Relaxed surfaces of BaSrGaTaO6 (F-43m)

Miller indices refer to the conventional cell with roughly a = 8.0 Å. A slab's termination, or an adsorbate's site, needn't be the most stable one. Unless it was free, the lattice is the bulk crystal's, which may come from another functional.

A (100) slab (3 Ba, 3 Ga, 18 O, 3 Sr and 3 Ta atoms), relaxed in r2SCAN with the first 10 atoms held:
30
Lattice="5.643 0 0 0 5.643 0 0 0 25.7822" pbc="T T F"
Ta 0 0 11.89
O 1.406 1.406 11.89
O 4.237 1.406 11.89
Ga 2.822 2.822 11.89
O 1.406 4.237 11.89
O 4.237 4.237 11.89
O 0 0 13.879
Ba 2.822 0 13.885
Sr 0 2.822 13.885
O 2.822 2.822 13.892
O 1.437 1.411 7.886
O 4.206 1.411 7.886
O 1.437 4.232 7.886
O 4.206 4.232 7.886
Ga 0 0 7.986
Ta 2.822 2.822 7.98
Sr 2.822 0 9.734
Ba 0 2.822 9.829
O 0 0 9.902
O 2.822 2.822 9.858
O 1.417 1.421 15.895
O 4.226 1.421 15.895
Ta 2.822 2.822 15.898
O 1.417 4.222 15.895
O 4.226 4.222 15.895
Ga 0 0 15.97
Sr 2.822 0 17.617
O 0 0 17.903
Ba 0 2.822 17.898
O 2.822 2.822 17.873

A (110) slab (4 Ba, 4 Ga, 24 O, 4 Sr and 4 Ta atoms), relaxed in r2SCAN:
40
Lattice="5.643 0 0 0 7.9805 0 0 0 27.0767" pbc="T T F"
O 1.463 0.076 8.011
O 4.18 0.076 8.011
Ta 0 0.043 9.082
Ba 2.822 6.104 9.084
O 0 2.152 9.228
O 0 5.83 9.158
Sr 2.822 1.708 9.363
Ga 0 4.001 9.605
O 1.496 3.993 10.652
O 4.147 3.993 10.652
O 1.391 7.946 10.743
O 4.252 7.946 10.743
Ba 0 1.931 12.115
O 2.822 2 12.129
O 2.822 5.965 12.142
Sr 0 6.129 12.089
Ga 2.822 7.96 12.094
Ta 2.822 3.998 12.152
O 1.404 3.978 13.495
O 4.239 3.978 13.495
O 1.418 7.968 13.581
O 4.225 7.968 13.581
Ta 0 0.008 14.925
O 0 1.975 14.935
O 0 5.99 14.947
Sr 2.822 2.139 14.988
Ga 0 3.97 14.982
Ba 2.822 5.922 14.962
O 1.431 3.955 16.334
O 4.212 3.955 16.334
O 1.326 0.003 16.425
O 4.317 0.003 16.425
Ga 2.822 0.011 17.472
Sr 0 5.698 17.713
O 2.822 6.142 17.849
O 2.822 1.84 17.919
Ba 0 2.114 17.992
Ta 2.822 4.033 17.995
O 1.359 4.067 19.066
O 4.284 4.067 19.066

A (111) slab (6 Ba, 6 Ga, 36 O, 6 Sr and 6 Ta atoms), relaxed in r2SCAN with the first 22 atoms held:
60
Lattice="5.643 0 0 0 9.774 0 0 0 29.6226" pbc="T T F"
Ga 0 0 12.508
Ga 2.822 4.887 12.508
O 1.415 0.817 13.663
O 4.228 0.817 13.663
Sr 0 3.258 13.659
O 2.822 3.253 13.663
O 1.406 5.704 13.663
O 4.237 5.704 13.663
O 0 8.14 13.663
Sr 2.822 8.145 13.659
Ta 2.822 1.629 14.811
Ta 0 6.516 14.811
Ba 0 0 15.963
O 2.822 0.005 15.959
O 1.415 2.441 15.959
O 4.228 2.441 15.959
O 0 4.892 15.959
Ba 2.822 4.887 15.963
O 1.406 7.328 15.959
O 4.237 7.328 15.959
Ga 0 3.258 17.115
Ga 2.822 8.145 17.115
Ga 5.496 6.576 8.518
O 3.781 6.888 8.799
O 1.07 7.789 8.889
O 0.293 4.927 8.976
O 3.18 9.61 9.042
Sr 5.605 0.304 9.058
O 4.275 2.609 9.099
O 1.369 2.388 9.183
Sr 2.806 4.554 9.238
Ta 2.779 8.191 10.127
Ta 0.022 3.212 10.177
Ba 2.836 1.624 11.286
O 2.731 6.501 11.288
O 4.237 8.806 11.326
O 1.423 8.999 11.29
O 5.581 1.616 11.377
O 1.412 4.07 11.418
O 4.254 4.154 11.366
Ba 5.637 6.48 11.506
Sr 5.6 6.587 18.015
O 1.388 8.842 18.239
O 4.235 8.934 18.235
O 0.08 1.661 18.264
O 4.183 4.05 18.252
Sr 2.86 1.574 18.428
O 1.291 4.276 18.356
O 2.901 6.537 18.376
Ta 0.032 0.048 19.403
Ta 2.839 4.781 19.45
O 2.728 3.212 20.409
O 1.425 0.69 20.466
O 4.308 0.775 20.457
O 5.612 8.097 20.616
Ba 2.866 8.341 20.587
O 4.378 5.423 20.708
Ba 0.042 2.979 20.792
O 1.739 5.726 20.985
Ga 0.137 6.404 21.027

A (211) slab (7 Ba, 7 Ga, 42 O, 7 Sr and 7 Ta atoms), relaxed in r2SCAN with the first 26 atoms held:
70
Lattice="5.643 0 0 0 13.8226 0 0 0 27.2084" pbc="T T F"
Ga 2.822 2.304 11.975
O 0 5.756 11.981
Sr 2.822 5.759 11.975
Ta 2.822 9.215 11.975
O 0 12.675 11.97
Ba 2.822 12.671 11.975
O 1.406 3.459 12.792
O 4.237 3.459 12.792
O 1.415 10.363 12.787
O 4.228 10.363 12.787
O 2.822 1.148 13.61
Sr 0 1.152 13.604
Ta 0 4.608 13.604
Ba 0 8.063 13.604
O 2.822 8.067 13.599
Ga 0 11.519 13.604
O 1.406 5.756 14.416
O 4.237 5.756 14.416
O 1.415 12.675 14.421
O 4.228 12.675 14.421
Ta 2.822 0 15.233
O 0 3.459 15.228
Ba 2.822 3.456 15.233
Ga 2.822 6.911 15.233
O 0 10.363 15.239
Sr 2.822 10.367 15.233
O 2.829 10.677 7.461
O 2.811 3.506 7.564
Ba 2.842 8.44 8.279
Sr 2.764 1.237 8.74
O 0.08 1.313 8.839
O 5.631 8.46 8.848
Ta 2.817 4.749 8.886
Ga 2.819 11.661 8.881
O 1.349 5.803 9.3
O 4.3 5.786 9.289
O 1.411 12.736 9.484
O 4.185 12.805 9.458
Ga 5.642 7.169 10.146
Ta 5.637 0.059 10.238
O 2.815 3.569 10.344
O 2.841 10.381 10.336
Ba 5.64 3.467 10.377
Sr 0.005 10.352 10.383
O 1.43 1.206 11.145
O 4.22 1.228 11.116
O 1.442 8.045 11.184
O 4.186 8.023 11.186
O 1.392 1.128 16.036
O 4.164 1.207 16.013
O 1.43 8.046 16.027
O 4.223 7.999 16.055
Sr 0.025 5.871 16.683
O 2.841 12.618 16.817
Ta 0.004 9.142 16.933
Ga 0.017 2.156 17.04
O 2.713 5.781 16.979
Ba 0.011 12.687 17.006
O 4.198 10.25 17.728
O 1.432 10.265 17.726
O 4.574 3.756 17.803
O 1.643 3.218 17.953
Ta 2.946 4.489 18.33
O 0.023 7.828 18.309
Ga 2.822 11.385 18.296
O 5.4 0.983 18.415
Sr 2.925 0.804 18.69
Ba 2.808 7.989 18.747
O 2.783 12.504 19.616
O 2.896 5.529 19.8

A (210) slab (6 Ba, 6 Ga, 36 O, 6 Sr and 6 Ta atoms), relaxed in r2SCAN with the first 30 atoms held:
60
Lattice="7.9805 0 0 -3.9902 8.9224 0 0 0 27.3902" pbc="T T F"
Sr 1.995 0.892 11.466
Ba 5.985 0.892 11.466
O 3.99 5.348 11.463
O 0 5.359 11.469
O 0 2.674 12.364
O 3.99 2.68 12.352
O -1.988 7.138 12.358
Ta 0 7.138 12.358
O 1.988 7.138 12.358
Ga 3.99 7.138 12.358
O 0 8.916 13.248
O 0 0.006 13.253
Sr -1.995 4.461 13.25
Ba 1.995 4.461 13.25
Ta 0 1.784 14.143
O 1.988 1.784 14.143
Ga 3.99 1.784 14.143
O 5.992 1.784 14.143
O 0 6.249 14.137
O 3.99 6.243 14.149
O 0 3.563 15.032
O 3.99 3.575 15.038
Ba -1.995 8.03 15.035
Sr 1.995 8.03 15.035
O 0 0.895 15.921
O 3.99 0.889 15.933
O -2.002 5.353 15.927
Ga 0 5.353 15.927
O 2.002 5.353 15.927
Ta 3.99 5.353 15.927
O 3.961 7.364 7.892
O -1.904 8.88 8.744
O 1.892 8.858 8.766
O 3.947 4.596 8.912
Ta -3.941 8.896 8.859
Ga 4.009 0.156 9.047
Ba -2.052 6.125 9.455
O 0.028 1.812 9.645
Sr 2.239 6.22 9.694
O 3.912 1.766 9.831
Ta 3.966 3.587 10.454
O -0.007 7.906 10.51
O 4.029 8.051 10.545
O 6.025 3.646 10.57
O 1.932 3.686 10.554
Ga 0.002 3.454 10.67
O 0.034 7.207 16.724
Sr 2.206 2.646 16.794
O 3.925 7.124 16.842
Ba 5.973 2.767 16.995
Ga 3.985 8.833 17.473
O -0.031 4.559 17.74
O 4.034 4.625 17.714
O -2.187 8.897 17.849
Ta 4.058 0.041 17.905
O 6.138 0.044 17.893
Sr -1.796 6.284 18.3
O 3.883 1.763 18.494
Ba 1.838 6.063 18.568
O -0.058 7.75 19.324
